Relaxed structures: Im-3m Li(110) on C2/c Pd5B2(100)

16 cells of Li(110) on 5 of Pd5B2(100), with [3-35] along [02-1]; the film is strained by +0.3% and −0.7% in the plane and −0.1% along its normal. The learned potential PET-MAD placed the film on the substrate, for up to three pairs of terminations. DFT then relaxed up to 6 Å on each side of the interface, with the rest of the substrate held and the rest of the film rigid, and the same atoms of each slab alone.

The interface (B40Li80Pd100), relaxed in r2SCAN+rVV10:
220
Lattice="-9.9254 5.4769 0 -4.9627 -10.9538 0 0 0 35.84" pbc="T T F"
Pd -7.073 -7.601 6.747
Pd -12.802 -4.861 6.746
Pd -7.839 -4.861 6.746
Pd -2.876 -4.861 6.746
Pd -12.035 -2.124 6.747
Pd -7.073 -2.124 6.747
Pd -2.11 -2.124 6.747
Pd -7.839 0.616 6.746
Pd -2.876 0.616 6.746
Pd -7.073 3.353 6.747
Pd -5.391 -9.564 8.009
B -8.412 -8.709 7.973
Pd -9.516 -6.827 8.011
Pd -4.553 -6.827 8.011
B -11.458 -5.971 7.969
B -6.495 -5.971 7.969
Pd -10.354 -4.087 8.009
Pd -5.391 -4.087 8.009
B -13.374 -3.233 7.973
B -8.412 -3.233 7.973
B -3.449 -3.232 7.973
Pd -9.516 -1.35 8.011
Pd -4.553 -1.35 8.011
B -11.458 -0.494 7.969
B -6.495 -0.494 7.969
B -1.532 -0.494 7.969
Pd -10.354 1.389 8.009
Pd -5.391 1.389 8.009
B -8.412 2.244 7.973
Pd -9.516 4.127 8.011
Pd -7.116 -7.619 9.395
Pd -12.744 -4.88 9.393
Pd -7.781 -4.88 9.393
Pd -2.818 -4.88 9.393
Pd -12.079 -2.142 9.395
Pd -7.116 -2.142 9.395
Pd -2.153 -2.142 9.395
Pd -7.781 0.597 9.393
Pd -2.818 0.597 9.393
Pd -7.116 3.335 9.395
Pd -9.494 -8.388 10.528
Pd -4.532 -8.388 10.528
Pd -10.361 -5.65 10.527
Pd -5.398 -5.65 10.527
Pd -9.494 -2.911 10.528
Pd -4.532 -2.911 10.528
Pd -10.36 -0.173 10.527
Pd -5.398 -0.173 10.527
Pd -0.435 -0.173 10.527
Pd -9.494 2.566 10.528
B -6.428 -9.253 10.867
B -8.464 -6.513 10.867
B -3.502 -6.513 10.867
B -11.391 -3.776 10.867
B -6.428 -3.776 10.867
B -8.464 -1.036 10.867
B -3.502 -1.036 10.867
B -11.391 1.701 10.867
B -6.428 1.701 10.867
B -8.464 4.441 10.867
Pd -7.089 -7.655 12.063
Pd -12.762 -4.916 12.063
Pd -7.799 -4.916 12.063
Pd -2.836 -4.916 12.063
Pd -12.052 -2.178 12.063
Pd -7.089 -2.178 12.063
Pd -2.127 -2.178 12.063
Pd -7.799 0.561 12.063
Pd -2.836 0.561 12.063
Pd -7.089 3.299 12.063
Pd -5.317 -9.573 13.014
Pd -9.571 -6.834 13.014
Pd -4.608 -6.834 13.014
Pd -10.28 -4.096 13.014
Pd -5.318 -4.096 13.014
Pd -9.571 -1.357 13.014
Pd -4.608 -1.357 13.014
Pd -10.28 1.381 13.014
Pd -5.317 1.381 13.014
Pd -9.571 4.12 13.014
B -5.991 -7.978 14.237
B -13.864 -5.239 14.24
B -3.938 -5.237 14.237
B -10.949 -2.504 14.241
B -5.995 -2.501 14.235
B -8.904 0.241 14.242
B -3.945 0.239 14.245
B -10.953 2.979 14.238
B -5.983 2.975 14.248
B -8.914 -5.239 14.252
Pd -7.915 -8.806 14.508
Pd -11.938 -6.067 14.499
Pd -6.987 -6.068 14.499
Pd -12.871 -3.334 14.514
Pd -7.921 -3.328 14.505
Pd -2.95 -3.328 14.507
Pd -11.939 -0.594 14.501
Pd -6.979 -0.591 14.49
Pd -2.021 -0.588 14.501
Pd -7.911 2.152 14.503
Pd -5.31 -9.598 15.7
Pd -9.582 -6.855 15.725
Pd -4.622 -6.856 15.687
Pd -10.28 -4.122 15.726
Pd -5.312 -4.116 15.696
Pd -9.58 -1.38 15.716
Pd -4.626 -1.375 15.696
Pd -10.278 1.361 15.698
Pd -5.305 1.36 15.717
Pd -9.582 4.101 15.696
Pd -7.902 -4.9 16.943
Pd -7.885 0.571 16.918
Pd -7.001 -7.642 16.964
Pd -12.848 -4.92 16.971
Pd -2.921 -4.908 16.955
Pd -11.951 -2.175 16.962
Pd -7.015 -2.161 16.966
Pd -2.031 -2.165 16.959
Pd -2.93 0.576 16.969
Pd -6.989 3.314 16.958
B -8.957 -8.465 17.127
B -3.968 -8.493 17.077
B -10.882 -5.738 17.141
B -5.952 -5.745 17.076
B -8.979 -3.001 17.119
B -3.979 -3.009 17.075
B -10.894 -0.28 17.092
B -5.935 -0.254 17.117
B -0.984 -0.271 17.102
B -8.931 2.458 17.078
Pd -5.339 -9.605 18.377
Pd -4.558 -6.864 18.358
Pd -5.346 -4.134 18.375
Pd -9.555 -1.413 18.441
Pd -4.593 -1.398 18.374
Pd -10.256 1.297 18.39
Pd -5.346 1.362 18.427
Pd -9.54 4.052 18.378
Pd -9.533 -6.864 18.453
Pd -10.31 -4.145 18.456
Li -7.07 -6.091 19.13
Li -7.894 -3.466 19.117
Li -2.853 -3.358 19.127
Li -11.983 -0.665 19.134
Li -7.18 -0.607 19.106
Li -7.824 -8.88 19.164
Li -11.977 -6.218 19.167
Li -12.785 -3.404 19.163
Li -2.104 -0.649 19.2
Li -7.783 2.054 19.156
Li -5.778 -2.534 20.292
Li -5.479 -7.979 20.388
Li -14.349 -5.414 20.363
Li -4.295 -5.276 20.361
Li -4.586 0.031 20.421
Li -10.43 2.72 20.38
Li -10.495 -2.565 20.644
Li -9.325 -5.25 20.741
Li -9.459 0.082 20.783
Li -5.281 2.902 20.83
Li -11.913 -4.831 21.917
Li -8.197 3.255 21.93
Li -7.516 -7.083 22.046
Li -3.865 -2.236 21.986
Li -13.062 -1.782 21.993
Li -6.037 -4.668 22.099
Li -8.034 -2.415 22.055
Li -6.695 0.397 22.052
Li -11.913 0.999 22.074
Li -2.899 1.085 22.111
Li -1.178 -1.135 22.288
Li -4.888 -9.45 22.438
Li -6.466 -9.84 24.44
Li -8.638 -7.786 24.44
Li -5.226 -7.101 24.44
Li -10.809 -5.732 24.44
Li -7.397 -5.048 24.44
Li -3.985 -4.363 24.44
Li -12.98 -3.678 24.44
Li -9.568 -2.994 24.44
Li -6.156 -2.309 24.44
Li -2.744 -1.625 24.44
Li -11.739 -0.94 24.44
Li -8.327 -0.255 24.44
Li -4.915 0.429 24.44
Li -10.499 1.798 24.44
Li -7.087 2.483 24.44
Li -9.258 4.537 24.44
Li -4.757 -9.51 26.855
Li -6.928 -7.456 26.855
Li -3.516 -6.771 26.855
Li -12.511 -6.086 26.855
Li -9.099 -5.402 26.855
Li -5.688 -4.717 26.855
Li -2.276 -4.033 26.855
Li -11.271 -3.348 26.855
Li -7.859 -2.663 26.855
Li -4.447 -1.979 26.855
Li -1.035 -1.294 26.855
Li -10.03 -0.61 26.855
Li -6.618 0.075 26.855
Li -3.206 0.76 26.855
Li -8.789 2.129 26.855
Li -5.377 2.813 26.855
Li -6.466 -9.838 29.214
Li -8.637 -7.784 29.214
Li -5.226 -7.099 29.214
Li -10.809 -5.73 29.214
Li -7.397 -5.046 29.214
Li -3.985 -4.361 29.214
Li -12.98 -3.676 29.214
Li -9.568 -2.992 29.214
Li -6.156 -2.307 29.214
Li -2.744 -1.623 29.214
Li -11.739 -0.938 29.214
Li -8.327 -0.253 29.214
Li -4.915 0.431 29.214
Li -10.498 1.8 29.214
Li -7.087 2.485 29.214
Li -9.258 4.539 29.214

The strained slab of Im-3m Li(110) alone (Li80), relaxed in r2SCAN+rVV10:
80
Lattice="-9.9254 5.4769 0 -4.9627 -10.9538 0 0 0 23.04" pbc="T T F"
Li -6.453 -9.809 6.749
Li -8.624 -7.755 6.749
Li -5.212 -7.071 6.749
Li -10.795 -5.701 6.749
Li -7.383 -5.017 6.749
Li -3.972 -4.332 6.749
Li -12.966 -3.648 6.749
Li -9.555 -2.963 6.749
Li -6.143 -2.278 6.749
Li -2.731 -1.594 6.749
Li -11.726 -0.909 6.749
Li -8.314 -0.224 6.749
Li -4.902 0.46 6.749
Li -10.485 1.829 6.749
Li -7.073 2.514 6.749
Li -9.244 4.568 6.749
Li -4.744 -9.478 9.107
Li -6.915 -7.424 9.107
Li -3.503 -6.739 9.107
Li -12.498 -6.055 9.107
Li -9.086 -5.37 9.107
Li -5.675 -4.686 9.107
Li -2.263 -4.001 9.107
Li -11.258 -3.317 9.107
Li -7.846 -2.632 9.107
Li -4.434 -1.947 9.107
Li -1.022 -1.263 9.107
Li -10.017 -0.578 9.107
Li -6.605 0.107 9.107
Li -3.193 0.791 9.107
Li -8.776 2.16 9.107
Li -5.364 2.845 9.107
Li -6.452 -9.812 11.517
Li -8.624 -7.759 11.517
Li -5.212 -7.074 11.517
Li -10.795 -5.705 11.517
Li -7.383 -5.02 11.517
Li -3.971 -4.336 11.517
Li -12.966 -3.651 11.517
Li -9.554 -2.966 11.517
Li -6.142 -2.282 11.517
Li -2.73 -1.597 11.517
Li -11.725 -0.913 11.517
Li -8.313 -0.228 11.517
Li -4.902 0.457 11.517
Li -10.485 1.826 11.517
Li -7.073 2.511 11.517
Li -9.244 4.564 11.517
Li -4.743 -9.482 13.931
Li -6.914 -7.428 13.931
Li -3.502 -6.744 13.931
Li -12.497 -6.059 13.931
Li -9.085 -5.374 13.931
Li -5.673 -4.69 13.931
Li -2.262 -4.005 13.931
Li -11.257 -3.321 13.931
Li -7.845 -2.636 13.931
Li -4.433 -1.951 13.931
Li -1.021 -1.267 13.931
Li -10.016 -0.582 13.931
Li -6.604 0.102 13.931
Li -3.192 0.787 13.931
Li -8.775 2.156 13.931
Li -5.363 2.841 13.931
Li -6.452 -9.81 16.291
Li -8.623 -7.757 16.291
Li -5.212 -7.072 16.291
Li -10.795 -5.703 16.291
Li -7.383 -5.018 16.291
Li -3.971 -4.334 16.291
Li -12.966 -3.649 16.291
Li -9.554 -2.964 16.291
Li -6.142 -2.28 16.291
Li -2.73 -1.595 16.291
Li -11.725 -0.91 16.291
Li -8.313 -0.226 16.291
Li -4.901 0.459 16.291
Li -10.485 1.828 16.291
Li -7.073 2.513 16.291
Li -9.244 4.566 16.291

The interface (B40Li80Pd100), relaxed in r2SCAN+rVV10:
220
Lattice="-9.9254 5.4769 0 -4.9627 -10.9538 0 0 0 35.84" pbc="T T F"
Pd -6.902 -9.209 6.822
Pd -12.953 -6.47 6.821
Pd -7.99 -6.47 6.821
Pd -3.028 -6.47 6.821
Pd -11.864 -3.732 6.822
Pd -6.902 -3.732 6.822
Pd -1.939 -3.732 6.822
Pd -7.99 -0.993 6.821
Pd -3.028 -0.993 6.821
Pd -6.902 1.745 6.822
B -11.133 -7.327 7.281
B -6.171 -7.327 7.281
B -13.686 -4.588 7.283
B -8.723 -4.588 7.283
B -3.76 -4.588 7.283
B -11.133 -1.85 7.281
B -6.17 -1.85 7.281
B -1.208 -1.85 7.281
B -8.723 0.889 7.283
B -3.76 0.889 7.283
Pd -9.514 -8.365 8.106
Pd -4.551 -8.365 8.106
Pd -10.341 -5.627 8.108
Pd -5.378 -5.627 8.108
Pd -9.514 -2.888 8.106
Pd -4.551 -2.888 8.106
Pd -10.341 -0.15 8.108
Pd -5.378 -0.15 8.108
Pd -0.416 -0.15 8.108
Pd -9.514 2.589 8.106
Pd -7.039 -7.585 9.266
Pd -12.816 -4.847 9.267
Pd -7.854 -4.847 9.267
Pd -2.891 -4.847 9.267
Pd -12.002 -2.109 9.266
Pd -7.039 -2.109 9.266
Pd -2.077 -2.108 9.266
Pd -7.854 0.63 9.267
Pd -2.891 0.63 9.267
Pd -7.039 3.368 9.266
B -11.402 -6.015 10.55
B -6.439 -6.015 10.55
B -11.402 -0.538 10.55
B -6.439 -0.538 10.55
B -1.476 -0.538 10.55
B -8.454 -8.753 10.551
B -13.416 -3.276 10.551
B -8.454 -3.276 10.551
B -3.491 -3.276 10.551
B -8.454 2.201 10.551
Pd -5.433 -9.586 10.66
Pd -9.458 -6.848 10.661
Pd -4.495 -6.848 10.661
Pd -10.396 -4.109 10.66
Pd -5.433 -4.109 10.66
Pd -9.458 -1.371 10.661
Pd -4.495 -1.371 10.661
Pd -10.396 1.368 10.66
Pd -5.433 1.368 10.66
Pd -9.458 4.106 10.661
Pd -7.097 -7.643 11.932
Pd -12.754 -4.904 11.932
Pd -7.791 -4.904 11.932
Pd -2.829 -4.904 11.932
Pd -12.059 -2.166 11.932
Pd -7.097 -2.166 11.932
Pd -2.134 -2.166 11.932
Pd -7.791 0.573 11.932
Pd -2.829 0.573 11.932
Pd -7.097 3.311 11.932
Pd -9.477 -8.417 13.127
Pd -4.514 -8.415 13.093
Pd -10.374 -5.682 13.126
Pd -5.413 -5.679 13.096
Pd -9.476 -2.946 13.121
Pd -4.516 -2.94 13.103
Pd -10.374 -0.21 13.107
Pd -5.414 -0.2 13.11
Pd -0.45 -0.2 13.089
Pd -9.475 2.535 13.093
B -6.431 -9.267 13.404
B -8.461 -6.528 13.405
B -3.499 -6.531 13.416
B -11.387 -3.788 13.402
B -6.433 -3.796 13.403
B -8.464 -1.053 13.409
B -3.499 -1.053 13.405
B -11.387 1.684 13.4
B -6.429 1.687 13.403
B -8.46 4.423 13.412
Pd -7.099 -7.657 14.62
Pd -12.745 -4.918 14.617
Pd -7.803 -4.92 14.616
Pd -2.821 -4.924 14.62
Pd -12.044 -2.183 14.617
Pd -7.094 -2.184 14.614
Pd -2.131 -2.188 14.614
Pd -7.792 0.557 14.611
Pd -2.839 0.558 14.615
Pd -7.079 3.296 14.615
Pd -5.3 -9.559 15.531
Pd -4.62 -6.824 15.539
Pd -10.247 1.393 15.541
Pd -9.578 4.132 15.529
Pd -9.57 -6.832 15.618
Pd -10.263 -4.09 15.611
Pd -5.305 -4.091 15.552
Pd -9.578 -1.352 15.592
Pd -4.612 -1.358 15.562
Pd -5.311 1.384 15.603
B -5.947 -7.998 16.875
B -13.897 -5.258 16.864
B -3.991 -5.264 16.891
B -5.928 -2.525 16.894
B -8.963 0.199 16.931
B -4.019 0.215 16.918
B -10.895 2.956 16.869
Pd -7.938 -8.813 17.001
Pd -11.897 -6.085 16.981
Pd -6.984 -6.07 16.998
B -8.999 -5.275 16.981
Pd -12.87 -3.339 16.997
Pd -7.925 -3.344 16.996
Pd -2.962 -3.341 17.001
B -10.859 -2.547 16.966
Pd -11.918 -0.611 16.999
Pd -6.958 -0.603 16.965
Pd -2.016 -0.604 16.984
Pd -7.883 2.133 17.006
B -5.865 2.936 16.976
Pd -5.373 -9.627 18.21
Pd -4.573 -6.886 18.221
Pd -5.368 -4.128 18.246
Pd -10.303 1.336 18.221
Pd -9.51 4.076 18.208
Pd -9.511 -1.426 18.315
Pd -4.595 -1.378 18.27
Pd -5.344 1.335 18.348
Pd -9.511 -6.874 18.366
Pd -10.323 -4.151 18.351
Li -7 -7.641 19.105
Li -12.828 -4.949 19.07
Li -2.916 -4.922 19.122
Li -7.925 -4.822 19.124
Li -11.959 -2.152 19.116
Li -1.995 -2.196 19.088
Li -7.029 -2.129 19.109
Li -7.758 0.532 19.073
Li -2.948 0.566 19.089
Li -6.916 3.391 19.083
Li -9.13 2.497 20.123
Li -4.421 -8.475 20.215
Li -5.499 -5.627 20.236
Li -4.394 -2.836 20.23
Li -0.582 -0.233 20.221
Li -10.351 -0.09 20.257
Li -9.328 -8.455 20.548
Li -10.509 -5.749 20.669
Li -9.58 -2.976 20.724
Li -5.385 -0.192 20.697
Li -6.729 -9.32 21.935
Li -7.877 -6.236 21.865
Li -6.617 -3.349 21.87
Li -12.447 -3.996 22.004
Li -2.862 -1.198 22.001
Li -8.241 -0.502 21.976
Li -10.863 2.026 22.019
Li -6.872 2.276 21.969
Li -11.875 -1.224 22.093
Li -8.901 4.492 22.091
Li -3.718 -4.475 22.198
Li -4.984 -7.099 22.357
Li -4.67 -9.496 24.389
Li -6.842 -7.442 24.389
Li -3.43 -6.757 24.389
Li -12.425 -6.073 24.389
Li -9.013 -5.388 24.389
Li -5.601 -4.703 24.389
Li -2.189 -4.019 24.389
Li -11.184 -3.334 24.389
Li -7.772 -2.65 24.389
Li -4.36 -1.965 24.389
Li -0.948 -1.28 24.389
Li -9.943 -0.596 24.389
Li -6.532 0.089 24.389
Li -3.12 0.773 24.389
Li -8.703 2.143 24.389
Li -5.291 2.827 24.389
Li -6.373 -9.85 26.803
Li -8.544 -7.796 26.803
Li -5.132 -7.111 26.803
Li -10.715 -5.742 26.803
Li -7.303 -5.058 26.803
Li -3.892 -4.373 26.803
Li -12.886 -3.688 26.803
Li -9.475 -3.004 26.803
Li -6.063 -2.319 26.803
Li -2.651 -1.634 26.803
Li -11.646 -0.95 26.803
Li -8.234 -0.265 26.803
Li -4.822 0.419 26.803
Li -10.405 1.788 26.803
Li -6.993 2.473 26.803
Li -9.164 4.527 26.803
Li -4.67 -9.494 29.163
Li -6.841 -7.44 29.163
Li -3.43 -6.755 29.163
Li -12.425 -6.071 29.163
Li -9.013 -5.386 29.163
Li -5.601 -4.701 29.163
Li -2.189 -4.017 29.163
Li -11.184 -3.332 29.163
Li -7.772 -2.647 29.163
Li -4.36 -1.963 29.163
Li -0.948 -1.278 29.163
Li -9.943 -0.594 29.163
Li -6.531 0.091 29.163
Li -3.119 0.776 29.163
Li -8.703 2.145 29.163
Li -5.291 2.829 29.163

The interface (B40Li80Pd100), relaxed in r2SCAN+rVV10:
220
Lattice="-9.9254 5.4769 0 -4.9627 -10.9538 0 0 0 35.84" pbc="T T F"
Pd -9.565 -8.319 6.698
Pd -4.602 -8.319 6.698
Pd -10.291 -5.581 6.696
Pd -5.329 -5.581 6.696
Pd -9.565 -2.842 6.698
Pd -4.602 -2.842 6.698
Pd -10.291 -0.104 6.696
Pd -5.329 -0.104 6.696
Pd -0.366 -0.104 6.696
Pd -9.565 2.635 6.698
Pd -7.033 -9.121 7.828
Pd -12.818 -6.383 7.827
Pd -7.856 -6.383 7.827
Pd -2.893 -6.383 7.827
Pd -11.996 -3.644 7.828
Pd -7.033 -3.644 7.828
Pd -2.071 -3.644 7.828
Pd -7.856 -0.906 7.827
Pd -2.893 -0.906 7.827
Pd -7.033 1.833 7.828
B -10.864 -7.236 7.971
B -5.902 -7.236 7.971
B -13.95 -4.498 7.97
B -8.987 -4.498 7.97
B -4.024 -4.498 7.97
B -10.864 -1.759 7.971
B -5.902 -1.759 7.971
B -0.939 -1.759 7.971
B -8.987 0.979 7.97
B -4.024 0.979 7.97
Pd -10.243 -5.716 9.349
Pd -5.28 -5.717 9.349
Pd -10.243 -0.24 9.349
Pd -5.28 -0.24 9.349
Pd -0.318 -0.24 9.349
Pd -4.641 -8.455 9.35
Pd -9.604 -2.978 9.35
Pd -4.641 -2.978 9.35
Pd -9.604 2.499 9.35
Pd -4.641 2.499 9.35
Pd -7.116 -7.605 10.264
Pd -12.733 -4.868 10.265
Pd -7.771 -4.868 10.265
Pd -2.808 -4.868 10.265
Pd -12.079 -2.128 10.264
Pd -7.116 -2.128 10.264
Pd -2.153 -2.128 10.264
Pd -7.771 0.609 10.265
Pd -2.808 0.609 10.265
Pd -7.116 3.349 10.264
B -8.455 -8.76 11.491
B -11.398 -6.022 11.497
B -6.435 -6.022 11.497
B -13.418 -3.283 11.491
B -8.455 -3.283 11.491
B -3.493 -3.283 11.491
B -11.398 -0.545 11.497
B -6.435 -0.545 11.497
B -1.472 -0.545 11.497
B -8.455 2.194 11.491
Pd -5.422 -9.6 11.746
Pd -9.466 -6.862 11.746
Pd -4.504 -6.862 11.746
Pd -10.384 -4.124 11.746
Pd -5.422 -4.124 11.746
Pd -9.466 -1.385 11.746
Pd -4.504 -1.385 11.746
Pd -10.384 1.353 11.746
Pd -5.422 1.353 11.746
Pd -9.466 4.092 11.746
Pd -7.097 -7.643 12.966
Pd -12.754 -4.904 12.966
Pd -7.791 -4.904 12.966
Pd -2.829 -4.904 12.966
Pd -12.059 -2.166 12.966
Pd -7.097 -2.166 12.966
Pd -2.134 -2.166 12.966
Pd -7.791 0.573 12.966
Pd -2.829 0.573 12.966
Pd -7.097 3.311 12.966
Pd -9.455 -8.44 14.228
Pd -4.497 -8.437 14.227
Pd -10.387 -5.702 14.218
Pd -5.431 -5.702 14.22
Pd -9.454 -2.962 14.219
Pd -4.496 -2.962 14.23
Pd -10.392 -0.224 14.223
Pd -5.431 -0.226 14.221
Pd -0.468 -0.222 14.218
Pd -9.454 2.512 14.228
B -11.392 -3.792 14.347
B -6.43 1.687 14.343
B -6.434 -9.262 14.368
B -8.452 -6.527 14.361
B -3.494 -6.527 14.353
B -6.429 -3.789 14.352
B -8.455 -1.051 14.359
B -3.494 -1.049 14.353
B -11.395 1.687 14.364
B -8.458 4.422 14.362
Pd -12.793 -4.954 15.637
Pd -2.873 -4.956 15.645
Pd -12.017 -2.218 15.639
Pd -2.098 -2.215 15.649
Pd -7.816 0.513 15.649
Pd -7.038 3.263 15.638
Pd -7.068 -7.694 15.666
Pd -7.807 -4.961 15.659
Pd -7.062 -2.224 15.655
Pd -2.86 0.519 15.652
Pd -5.374 -9.603 16.701
Pd -9.508 -6.873 16.711
Pd -4.589 -6.862 16.711
Pd -10.299 -4.134 16.688
Pd -5.37 -4.143 16.712
Pd -9.521 -1.407 16.701
Pd -4.573 -1.39 16.71
Pd -10.323 1.343 16.71
Pd -5.348 1.339 16.71
Pd -9.534 4.084 16.698
B -6.167 -7.892 17.625
B -13.736 -5.175 17.618
B -8.711 -5.156 17.605
B -3.803 -5.174 17.635
B -11.094 -2.447 17.616
B -6.15 -2.434 17.607
B -1.183 -2.426 17.62
B -8.751 0.293 17.616
B -3.766 0.321 17.608
B -6.107 3.044 17.628
Pd -11.905 -6.066 18.095
Pd -12.919 -3.33 18.099
Pd -2.991 -3.326 18.138
Pd -11.905 -0.595 18.105
Pd -7.921 2.133 18.101
Pd -6.975 -0.635 18.209
Pd -1.995 -0.597 18.194
Pd -7.89 -8.853 18.299
Pd -6.99 -6.109 18.311
Pd -7.889 -3.378 18.276
Li -5.489 -9.653 19.22
Li -9.381 -6.862 19.212
Li -4.505 -6.936 19.243
Li -10.38 -4.234 19.196
Li -5.498 -4.108 19.242
Li -9.429 -1.467 19.223
Li -4.527 -1.385 19.231
Li -10.398 1.277 19.249
Li -5.357 1.288 19.23
Li -9.409 3.984 19.23
Li -12.921 -4.849 20.145
Li -11.914 -2.151 20.143
Li -6.843 3.358 20.115
Li -2.998 -4.839 20.174
Li -2.011 -2.082 20.19
Li -7.878 0.677 20.177
Li -6.934 -7.612 20.568
Li -8.007 -4.878 20.68
Li -7.084 -2.155 20.681
Li -2.889 0.6 20.722
Li -5.311 -5.461 22.042
Li -4.282 -8.681 22.087
Li -9.56 -7.928 22.117
Li -4.135 -2.584 22.061
Li -5.819 0.212 22.139
Li -10.209 4.827 22.117
Li -10.207 -3.323 22.173
Li -9.384 -0.535 22.22
Li -11.664 -5.785 22.309
Li -11.204 1.737 22.312
Li -8.279 2.511 22.26
Li -12.47 -0.926 22.44
Li -5.676 -9.603 24.565
Li -7.847 -7.549 24.565
Li -4.435 -6.865 24.565
Li -13.43 -6.18 24.565
Li -10.018 -5.495 24.565
Li -6.606 -4.811 24.565
Li -3.194 -4.126 24.565
Li -12.189 -3.442 24.565
Li -8.777 -2.757 24.565
Li -5.365 -2.072 24.565
Li -1.953 -1.388 24.565
Li -10.948 -0.703 24.565
Li -7.537 -0.019 24.565
Li -4.125 0.666 24.565
Li -9.708 2.035 24.565
Li -6.296 2.72 24.565
Li -9.549 -7.903 26.979
Li -6.137 -7.219 26.979
Li -11.72 -5.85 26.979
Li -8.309 -5.165 26.979
Li -4.897 -4.48 26.979
Li -13.892 -3.796 26.979
Li -10.48 -3.111 26.979
Li -7.068 -2.427 26.979
Li -3.656 -1.742 26.979
Li -12.651 -1.057 26.979
Li -9.239 -0.373 26.979
Li -5.827 0.312 26.979
Li -2.415 0.997 26.979
Li -11.41 1.681 26.979
Li -7.998 2.366 26.979
Li -10.17 4.42 26.979
Li -5.676 -9.601 29.339
Li -7.847 -7.547 29.339
Li -4.435 -6.863 29.339
Li -13.43 -6.178 29.339
Li -10.018 -5.493 29.339
Li -6.606 -4.809 29.339
Li -3.194 -4.124 29.339
Li -12.189 -3.439 29.339
Li -8.777 -2.755 29.339
Li -5.365 -2.07 29.339
Li -1.953 -1.386 29.339
Li -10.948 -0.701 29.339
Li -7.537 -0.017 29.339
Li -4.125 0.668 29.339
Li -9.708 2.037 29.339
Li -6.296 2.722 29.339
